Relaxed structures from a DFT study of the Σ3 (11-1)/(-1-15)[1-10] asymmetric tilt grain boundary in diamond-cubic Ge

They can include metastable forms and reference structures, such as a clean host or a free molecule. Learned potentials proposed many of the starting structures, and made any amorphous part.

One form of the boundary (Ge124), relaxed in r2SCAN:
124
Lattice="8.028 0 -0.001 -2.007 10.4287 0.0014 4.0287 -3.1914 34.6228" pbc="T T T"
Ge 1.005 1.725 1.127
Ge 5.016 1.723 1.148
Ge 3.011 5.214 1.226
Ge 7.023 5.209 1.223
Ge 0.998 8.698 1.321
Ge 5.023 8.705 1.326
Ge 3.004 2.884 1.953
Ge 7.032 2.878 1.953
Ge 0.999 6.345 2.094
Ge 5.022 6.359 2.08
Ge -1 9.905 2.111
Ge 3.009 9.882 2.121
Ge 3.011 2.88 4.382
Ge 7.026 2.865 4.382
Ge 5.055 6.36 4.544
Ge 0.967 6.321 4.574
Ge -0.996 9.882 4.579
Ge 3.009 9.915 4.605
Ge 1.001 3.946 5.338
Ge 5.023 3.999 5.257
Ge 3.005 7.528 5.252
Ge 3.008 0.649 5.426
Ge 7.034 0.635 5.43
Ge 7.03 7.552 5.379
Ge 5.024 3.148 7.583
Ge 3.067 1.604 7.735
Ge 6.976 1.598 7.735
Ge 1.005 3.02 7.699
Ge 3.013 7.371 7.653
Ge 7.04 8.305 7.724
Ge 5.142 7.107 8.746
Ge 0.887 7.06 8.751
Ge 1.013 4.698 9.531
Ge 5.019 4.742 9.484
Ge 3.73 0.476 9.848
Ge 6.308 0.489 9.854
Ge 1.092 8.629 10.647
Ge 4.938 8.649 10.653
Ge 3.036 4.37 10.888
Ge 7.01 4.367 10.881
Ge 3.089 2.033 11.682
Ge 6.955 2.041 11.687
Ge 7.027 8.339 11.939
Ge 3.017 8.207 12.09
Ge 7.024 5.98 12.746
Ge 3.021 5.886 12.832
Ge 1.007 1.649 12.976
Ge 5.021 1.72 13.166
Ge 5.025 -0.616 13.946
Ge 9.034 -0.622 13.901
Ge 0.982 5.543 14.143
Ge 5.048 5.552 14.169
Ge 0.993 3.209 14.911
Ge 5.036 3.261 15.055
Ge 3.005 -1.011 15.276
Ge 7.039 -1.01 15.288
Ge 1 7.087 16.06
Ge 5.032 7.093 16.082
Ge 2.978 2.861 16.341
Ge 7.065 2.838 16.365
Ge 3.005 0.546 17.177
Ge 7.04 0.532 17.2
Ge 3.006 6.709 17.423
Ge 7.04 6.695 17.446
Ge 2.98 4.403 18.258
Ge 7.067 4.38 18.283
Ge 5.013 0.148 18.541
Ge 9.045 0.154 18.564
Ge 3.006 8.251 19.335
Ge 7.04 8.252 19.348
Ge 5.009 3.98 19.568
Ge 9.052 4.032 19.712
Ge 4.997 1.689 20.455
Ge 9.064 1.698 20.481
Ge 1.011 7.863 20.723
Ge 5.02 7.857 20.677
Ge 5.024 5.521 21.458
Ge 9.038 5.592 21.648
Ge 7.024 1.355 21.792
Ge 3.021 1.261 21.877
Ge 7.029 -0.966 22.533
Ge 3.019 -1.098 22.685
Ge 3.09 5.2 22.936
Ge 6.956 5.208 22.942
Ge 3.035 2.874 23.743
Ge 7.009 2.871 23.736
Ge 5.107 -1.408 23.971
Ge 8.954 -1.388 23.977
Ge 3.737 6.752 24.769
Ge 6.315 6.765 24.775
Ge 5.027 2.499 25.14
Ge 9.032 2.543 25.093
Ge 4.903 0.134 25.878
Ge 9.159 0.181 25.873
Ge 3.005 -1.064 26.9
Ge 9.04 4.221 26.925
Ge 3.069 5.643 26.888
Ge 6.978 5.637 26.889
Ge 7.032 -0.13 26.97
Ge 5.022 4.093 27.041
Ge 3.015 -0.311 29.244
Ge 3.011 6.606 29.194
Ge 7.038 6.592 29.197
Ge 9.044 3.295 29.285
Ge 7.04 -0.287 29.372
Ge 5.022 3.242 29.366
Ge 7.036 -2.674 30.018
Ge 11.041 -2.641 30.044
Ge 9.079 0.92 30.05
Ge 4.991 0.881 30.079
Ge 3.019 4.376 30.241
Ge 7.034 4.361 30.242
Ge 11.046 -2.664 32.513
Ge 7.036 -2.641 32.502
Ge 5.023 0.882 32.543
Ge 9.046 0.896 32.529
Ge 3.014 4.363 32.671
Ge 7.041 4.357 32.67
Ge 5.022 -1.464 33.298
Ge 9.047 -1.457 33.303
Ge 3.022 2.032 33.4
Ge 7.034 2.027 33.398
Ge 5.029 5.518 33.476
Ge 9.04 5.516 33.497

One form of the boundary (Ge120), relaxed in r2SCAN:
120
Lattice="8.028 0 -0.0047 -2.007 10.4287 0.0088 0.026 -2.0717 33.141" pbc="T T T"
Ge 2.006 2.278 0.334
Ge 6.022 2.279 0.331
Ge -0.01 5.811 0.42
Ge 4.024 5.807 0.398
Ge 2.008 9.297 0.482
Ge 6.021 9.295 0.487
Ge 2.006 2.255 2.777
Ge 6.021 2.252 2.775
Ge -0.016 5.812 2.885
Ge 4.031 5.812 2.869
Ge 2.007 9.277 2.945
Ge 6.021 9.275 2.959
Ge -0.002 3.441 3.503
Ge 4.016 3.443 3.495
Ge 2.01 6.942 3.727
Ge 2.009 0.002 3.782
Ge 6.021 0.001 3.782
Ge 6.02 6.965 3.823
Ge -0.009 3.463 5.918
Ge 4.019 3.482 5.909
Ge 2.009 6.992 6.197
Ge 2.019 0.042 6.262
Ge 6.015 0.04 6.264
Ge 6.024 7.015 6.352
Ge 0.004 1.245 6.991
Ge 4.017 1.27 6.982
Ge 2.006 4.687 7.073
Ge 6.024 4.681 7.122
Ge 0.056 8.173 7.148
Ge 3.964 8.17 7.149
Ge 0.02 4.475 8.771
Ge 3.996 4.493 8.765
Ge 0.011 2.088 9.334
Ge 4.013 2.11 9.322
Ge 0.72 8.167 9.582
Ge 3.3 8.179 9.582
Ge 0.087 6.019 10.619
Ge 3.938 6.032 10.617
Ge 2.021 1.646 10.671
Ge 6.016 1.666 10.658
Ge 2.068 -0.689 11.399
Ge 5.965 -0.673 11.396
Ge 6.025 5.633 11.854
Ge 2.017 5.492 12.004
Ge 2.016 3.146 12.642
Ge 6.023 3.249 12.558
Ge 6.019 9.347 12.723
Ge 2.011 9.405 12.871
Ge 2.013 7.127 13.817
Ge 6.021 7.126 13.772
Ge -0.023 2.828 13.961
Ge 4.045 2.829 13.979
Ge -0.016 0.478 14.67
Ge 4.035 0.507 14.778
Ge -0.012 6.73 15.141
Ge 4.032 6.726 15.151
Ge -0.003 4.384 15.881
Ge 4.024 4.385 15.895
Ge 1.984 0.126 16.076
Ge 6.049 0.089 16.111
Ge -0.021 8.292 17.032
Ge 4.044 8.255 17.067
Ge 2.003 3.996 17.248
Ge 6.031 3.998 17.261
Ge 1.995 1.655 17.991
Ge 6.04 1.652 18.002
Ge 1.992 7.874 18.364
Ge 6.043 7.904 18.473
Ge 1.982 5.552 19.164
Ge 6.05 5.554 19.181
Ge 4.015 1.254 19.325
Ge 0.006 1.256 19.371
Ge 4.016 -1.023 20.272
Ge 0.008 -0.966 20.42
Ge 4.012 5.235 20.501
Ge 0.004 5.132 20.584
Ge 4.011 2.889 21.139
Ge 0.003 2.748 21.289
Ge 5.967 -1.359 21.735
Ge 0.062 9.054 21.747
Ge 2.089 2.349 22.525
Ge 5.941 2.362 22.523
Ge 0.011 6.716 22.485
Ge 4.007 6.735 22.472
Ge 2.727 0.202 23.561
Ge 5.308 0.214 23.561
Ge 2.015 6.271 23.82
Ge 6.016 6.293 23.809
Ge 2.031 3.888 24.377
Ge 6.007 3.906 24.371
Ge 2.063 0.211 25.993
Ge 5.971 0.209 25.994
Ge 0.004 3.7 26.021
Ge 4.021 3.694 26.069
Ge 2.01 7.111 26.161
Ge 6.024 7.136 26.151
Ge 0.003 1.366 26.79
Ge 4.019 1.389 26.946
Ge 0.012 8.341 26.879
Ge 4.009 8.339 26.88
Ge 2.009 4.899 27.234
Ge 6.036 4.918 27.224
Ge 0.007 1.417 29.32
Ge 4.017 1.44 29.416
Ge 0.007 8.381 29.361
Ge 4.019 8.379 29.361
Ge 2.011 4.938 29.647
Ge 6.029 4.94 29.639
Ge 0.006 -0.894 30.184
Ge 4.02 -0.895 30.197
Ge 1.996 2.569 30.273
Ge 6.044 2.569 30.258
Ge 0.007 6.13 30.368
Ge 4.022 6.126 30.365
Ge 0.006 -0.914 32.655
Ge 4.02 -0.915 32.66
Ge 2.003 2.575 32.745
Ge 6.037 2.57 32.723
Ge 0.005 6.102 32.812
Ge 4.022 6.103 32.808

One form of the boundary (Ge120), relaxed in r2SCAN:
120
Lattice="8.028 0 -0.0013 -2.007 10.4287 0.0034 4.0672 -0.0774 33.6115" pbc="T T T"
Ge 5.015 1.762 1.247
Ge 3.012 5.212 1.231
Ge 7.01 5.221 1.224
Ge 1.004 8.681 1.204
Ge 5.006 8.666 1.211
Ge 1.03 1.75 1.258
Ge 7.044 2.908 2.009
Ge 0.998 6.36 1.985
Ge -1.015 9.831 2.044
Ge 3.016 9.855 1.976
Ge 3.022 2.93 2.145
Ge 5 6.363 2.13
Ge 7.072 2.904 4.426
Ge 0.987 6.361 4.395
Ge 3.02 9.856 4.39
Ge -1 9.841 4.53
Ge 3.047 2.96 4.663
Ge 5.013 6.348 4.662
Ge 3.046 0.592 5.241
Ge 7.001 0.597 5.264
Ge 2.929 7.571 5.279
Ge 0.969 4.109 5.404
Ge 7.062 7.505 5.353
Ge 5.148 3.999 5.482
Ge 1.931 8.026 7.479
Ge 3.137 -0.004 7.577
Ge 6.874 1.035 7.686
Ge -0.259 6.986 7.664
Ge 6.039 3.478 7.8
Ge 0.232 4.59 7.786
Ge 9.008 0.23 8.776
Ge 5.043 0.259 9.064
Ge 6.989 8.31 9.587
Ge 2.978 8.347 9.666
Ge 4.428 3.946 9.757
Ge 1.727 4.021 9.76
Ge 1.129 1.77 10.676
Ge 4.949 1.828 10.874
Ge 5.007 7.791 10.904
Ge 0.97 7.939 11.002
Ge 5.013 5.472 11.648
Ge 1.103 5.558 11.649
Ge 7.085 1.417 12.029
Ge 2.992 1.277 12.186
Ge 5.038 9.453 12.763
Ge 0.995 9.4 12.947
Ge 7.075 5.11 12.98
Ge 3.047 5.18 13.111
Ge 3.007 2.889 14.012
Ge 7.074 2.876 13.997
Ge 6.989 9.038 14.229
Ge 3.062 9.051 14.199
Ge 7.035 6.682 14.928
Ge 3.064 6.727 15.003
Ge 5.034 2.497 15.337
Ge 9.057 2.496 15.391
Ge 5.058 0.164 16.107
Ge 9.037 0.159 16.149
Ge 1.024 6.317 16.32
Ge 5.058 6.318 16.359
Ge 5.025 4.043 17.253
Ge 9.059 4.044 17.292
Ge 1.046 10.202 17.464
Ge 5.024 10.197 17.505
Ge 1.026 7.865 18.221
Ge 5.049 7.864 18.275
Ge 7.019 3.634 18.609
Ge 3.048 3.679 18.684
Ge 3.094 1.323 19.383
Ge 7.021 1.31 19.413
Ge 3.009 7.485 19.615
Ge 7.076 7.472 19.6
Ge 7.036 5.181 20.501
Ge 3.008 5.251 20.632
Ge 9.088 0.962 20.665
Ge 5.045 0.908 20.849
Ge 7.091 9.084 21.426
Ge 2.998 8.944 21.583
Ge 8.98 4.803 21.963
Ge 5.07 4.889 21.964
Ge 9.113 2.423 22.61
Ge 5.076 2.57 22.709
Ge 5.134 8.533 22.738
Ge 8.954 8.591 22.936
Ge 7.105 2.014 23.946
Ge 8.356 6.341 23.852
Ge 5.655 6.415 23.856
Ge 3.094 2.051 24.025
Ge 5.04 10.102 24.548
Ge 1.075 10.131 24.836
Ge 9.851 5.771 25.826
Ge 4.044 6.883 25.812
Ge 10.342 3.376 25.948
Ge 3.209 9.326 25.926
Ge 6.946 10.365 26.035
Ge 8.152 2.335 26.133
Ge 4.935 6.362 28.13
Ge 9.114 6.252 28.208
Ge 7.154 2.79 28.333
Ge 3.021 2.856 28.259
Ge 3.082 9.764 28.348
Ge 7.037 9.769 28.371
Ge 7.036 7.401 28.95
Ge 5.07 4.013 28.951
Ge 11.083 0.52 29.082
Ge 7.063 0.505 29.222
Ge 9.096 4 29.217
Ge 3.01 7.457 29.186
Ge 5.083 3.998 31.483
Ge 7.061 7.431 31.467
Ge 7.067 0.506 31.637
Ge 11.098 0.53 31.568
Ge 9.085 4.001 31.627
Ge 3.039 7.453 31.603
Ge 5.077 1.695 32.401
Ge 9.079 1.68 32.408
Ge 3.073 5.14 32.388
Ge 7.071 5.149 32.381
Ge 5.068 8.599 32.365
Ge 9.052 8.611 32.354

One form of the boundary (Ge60), relaxed in r2SCAN:
60
Lattice="4.014 0 0 2.007 10.4287 0.0027 -1.0277 1.4835 33.1437" pbc="T T T"
Ge 4.052 3.43 1.187
Ge 4.018 10.416 1.241
Ge 1.959 7.004 1.26
Ge 2.044 4.65 1.911
Ge 4.027 1.133 2.072
Ge 3.958 8.115 2.158
Ge 2.077 4.679 4.327
Ge 4.031 1.149 4.533
Ge 3.921 8.106 4.664
Ge 2.039 2.391 5.186
Ge 4.093 5.716 5.332
Ge 1.883 9.294 5.482
Ge 2.356 3.128 7.476
Ge 4.259 4.629 7.613
Ge 1.512 9.363 7.95
Ge 3.254 1.292 8.886
Ge 3.517 8.359 9.023
Ge 3.692 5.958 9.659
Ge 1.288 1.399 10.313
Ge 1.637 5.482 11.075
Ge 3.403 9.56 11.157
Ge 1.469 3.166 11.996
Ge 1.41 9.17 12.463
Ge 1.524 6.842 13.158
Ge 3.477 2.741 13.384
Ge 5.513 10.841 14.241
Ge 3.524 6.478 14.53
Ge 3.46 4.187 15.383
Ge 3.509 10.444 15.594
Ge 3.541 8.112 16.386
Ge 1.452 3.809 16.757
Ge 1.484 1.477 17.549
Ge 1.533 7.734 17.761
Ge 1.469 5.443 18.613
Ge -0.52 1.079 18.903
Ge 1.516 9.179 19.759
Ge 3.469 5.079 19.985
Ge 3.583 2.751 20.68
Ge 3.524 8.755 21.147
Ge 1.59 2.36 21.986
Ge 3.356 6.439 22.068
Ge 3.705 10.521 22.831
Ge 1.3 5.963 23.485
Ge 1.476 3.561 24.12
Ge 1.739 10.629 24.258
Ge 3.481 2.557 25.193
Ge 0.734 7.292 25.531
Ge 2.637 8.793 25.667
Ge 3.109 2.626 27.662
Ge 0.9 6.205 27.811
Ge 2.954 9.53 27.957
Ge 1.072 3.814 28.479
Ge 0.962 10.772 28.61
Ge 2.916 7.242 28.816
Ge 1.035 3.806 30.986
Ge 0.966 10.788 31.071
Ge 2.949 7.271 31.233
Ge 0.975 1.505 31.902
Ge 3.033 4.917 31.883
Ge 0.941 8.491 31.956

One form of the boundary (Ge132), relaxed in r2SCAN:
132
Lattice="8.028 0 -0.0009 2.007 10.4287 -0.0011 2.0163 0.7433 36.4066" pbc="T T T"
Ge 3.011 1.736 1.198
Ge 7.027 1.741 1.211
Ge 5.016 5.21 1.229
Ge 9.032 5.205 1.233
Ge 3.008 8.687 1.242
Ge 7.025 8.692 1.26
Ge 5.015 2.885 2.034
Ge 7.024 6.365 2.048
Ge 5.009 9.865 2.047
Ge 1.007 2.875 2.051
Ge 3.009 6.367 2.05
Ge 9.039 9.866 2.05
Ge 1.009 2.859 4.521
Ge 5.015 2.885 4.492
Ge 3.006 6.378 4.503
Ge 7.024 6.37 4.498
Ge 5.009 9.868 4.502
Ge 9.042 9.871 4.504
Ge 5.017 0.569 5.339
Ge 3.008 4.047 5.307
Ge 7.028 4.038 5.297
Ge 5.019 7.557 5.287
Ge 9.024 7.56 5.29
Ge 1.006 0.547 5.441
Ge 7.03 3.923 7.75
Ge 5.02 0.484 7.821
Ge 3.015 3.941 7.764
Ge 5.022 7.476 7.767
Ge 9.023 7.481 7.77
Ge 1.01 0.456 7.989
Ge 1.011 2.798 8.638
Ge 5.023 2.788 8.605
Ge 7.031 6.145 8.787
Ge 3.011 6.169 8.812
Ge 5.078 9.746 8.77
Ge 8.979 9.752 8.771
Ge 5.032 5.818 10.421
Ge 9.024 5.82 10.43
Ge 5.023 3.448 10.982
Ge 9.028 3.453 11.01
Ge 5.738 9.598 11.197
Ge 8.32 9.595 11.199
Ge 5.096 7.43 12.203
Ge 8.959 7.43 12.21
Ge 3.023 3.036 12.318
Ge 7.015 3.024 12.329
Ge 3.074 0.703 13.049
Ge 6.97 0.695 13.054
Ge 3.016 7.035 13.462
Ge 7.023 6.9 13.6
Ge 3.016 4.651 14.19
Ge 7.021 4.556 14.271
Ge 1.012 0.304 14.372
Ge 5.02 0.364 14.522
Ge 3.018 8.505 15.397
Ge 7.025 8.508 15.44
Ge 4.994 4.23 15.611
Ge 9.06 4.226 15.59
Ge 9.053 1.876 16.308
Ge 5.003 1.907 16.417
Ge 5.007 8.115 16.777
Ge 9.05 8.116 16.764
Ge 5.013 5.779 17.529
Ge 9.041 5.776 17.513
Ge 7.054 1.522 17.716
Ge 2.989 1.49 17.75
Ge 4.994 9.647 18.691
Ge 9.058 9.679 18.656
Ge 3.006 5.393 18.894
Ge 7.034 5.39 18.878
Ge 2.997 3.053 19.642
Ge 7.04 3.054 19.63
Ge 7.044 9.262 19.99
Ge 2.995 9.293 20.099
Ge 2.987 6.943 20.817
Ge 7.053 6.939 20.796
Ge 5.023 2.66 20.967
Ge 9.03 2.664 21.009
Ge 7.028 10.805 21.885
Ge 11.035 10.865 22.035
Ge 5.026 6.612 22.136
Ge 9.031 6.518 22.217
Ge 5.024 4.268 22.807
Ge 9.032 4.134 22.944
Ge 5.077 10.474 23.353
Ge 8.974 10.466 23.358
Ge 5.032 8.145 24.077
Ge 9.025 8.133 24.089
Ge 3.088 3.738 24.196
Ge 6.951 3.739 24.204
Ge 3.727 1.574 25.208
Ge 6.309 1.571 25.21
Ge 3.019 7.715 25.397
Ge 7.025 7.721 25.425
Ge 3.023 5.349 25.977
Ge 7.015 5.351 25.986
Ge 3.068 1.417 27.636
Ge 6.969 1.423 27.637
Ge 5.016 5.024 27.62
Ge 9.036 5 27.595
Ge 7.024 8.381 27.802
Ge 11.037 8.37 27.769
Ge 11.038 10.713 28.418
Ge 3.024 3.687 28.637
Ge 7.025 3.693 28.639
Ge 9.032 7.227 28.643
Ge 7.027 10.685 28.586
Ge 5.017 7.246 28.657
Ge 11.042 10.622 30.966
Ge 3.023 3.608 31.117
Ge 7.028 3.612 31.12
Ge 5.019 7.131 31.11
Ge 9.039 7.122 31.1
Ge 7.03 10.6 31.067
Ge 3.005 1.298 31.902
Ge 7.038 1.3 31.905
Ge 5.023 4.799 31.909
Ge 9.041 4.791 31.903
Ge 7.032 8.284 31.915
Ge 11.039 8.31 31.886
Ge 3.009 1.303 34.356
Ge 7.039 1.304 34.36
Ge 5.023 4.804 34.359
Ge 9.039 4.802 34.357
Ge 7.032 8.284 34.373
Ge 11.04 8.294 34.356
Ge 5.022 2.477 35.147
Ge 9.039 2.482 35.165
Ge 3.016 5.964 35.174
Ge 7.031 5.959 35.178
Ge 5.02 9.428 35.196
Ge 9.037 9.432 35.209

One form of the boundary (Ge70), relaxed in r2SCAN:
70
Lattice="4.014 0 0.0003 2.007 10.4287 0.0004 0.9031 -1.2263 38.6404" pbc="T T T"
Ge 2.013 0.002 1.233
Ge 2.014 6.924 1.201
Ge 3.999 3.506 1.251
Ge 4.022 1.187 2.041
Ge 4.022 8.086 1.996
Ge 1.989 4.636 2.103
Ge 4.026 8.087 4.437
Ge 4.039 1.207 4.499
Ge 1.967 4.636 4.572
Ge 2.025 9.288 5.161
Ge 2.037 2.318 5.42
Ge 3.963 5.8 5.391
Ge 2.048 9.266 7.581
Ge 2.074 2.278 7.949
Ge 3.908 5.773 7.894
Ge 4.054 8.159 8.45
Ge 4.109 1.045 8.694
Ge 1.873 4.617 8.769
Ge 4.33 8.933 10.741
Ge 4.233 -0.016 10.953
Ge 1.487 4.701 11.232
Ge 5.212 7.074 12.139
Ge 3.489 3.715 12.328
Ge 3.659 1.318 12.978
Ge 3.249 7.192 13.573
Ge 1.604 0.834 14.381
Ge 3.361 4.941 14.454
Ge 3.446 8.935 15.283
Ge 1.367 4.55 15.764
Ge 1.489 2.219 16.434
Ge 5.456 8.509 16.677
Ge 5.454 6.188 17.581
Ge 3.491 1.85 17.789
Ge 3.46 -0.43 18.639
Ge 3.444 5.788 18.953
Ge 3.482 3.416 19.687
Ge 3.467 9.633 20.002
Ge 3.436 7.353 20.852
Ge 1.472 3.015 21.059
Ge 1.471 0.695 21.963
Ge 5.438 6.984 22.207
Ge 5.559 4.654 22.876
Ge 3.48 0.268 23.357
Ge 3.566 4.263 24.186
Ge 5.323 8.37 24.259
Ge 3.677 2.011 25.068
Ge 3.267 7.885 25.662
Ge 3.437 5.488 26.313
Ge 1.714 2.129 26.501
Ge 5.439 4.503 27.408
Ge 2.694 9.22 27.687
Ge 2.597 0.27 27.899
Ge 5.053 4.587 29.871
Ge 2.817 8.158 29.947
Ge 2.873 1.045 30.191
Ge 3.018 3.431 30.746
Ge 4.852 6.925 30.691
Ge 4.879 -0.063 31.059
Ge 2.963 3.403 33.249
Ge 4.89 6.885 33.22
Ge 4.902 -0.084 33.479
Ge 4.96 4.568 34.068
Ge 2.888 7.996 34.141
Ge 2.9 1.116 34.204
Ge 4.938 4.567 36.537
Ge 2.904 1.117 36.645
Ge 2.904 8.017 36.599
Ge 4.912 2.279 37.439
Ge 2.927 5.698 37.39
Ge 4.914 9.201 37.407
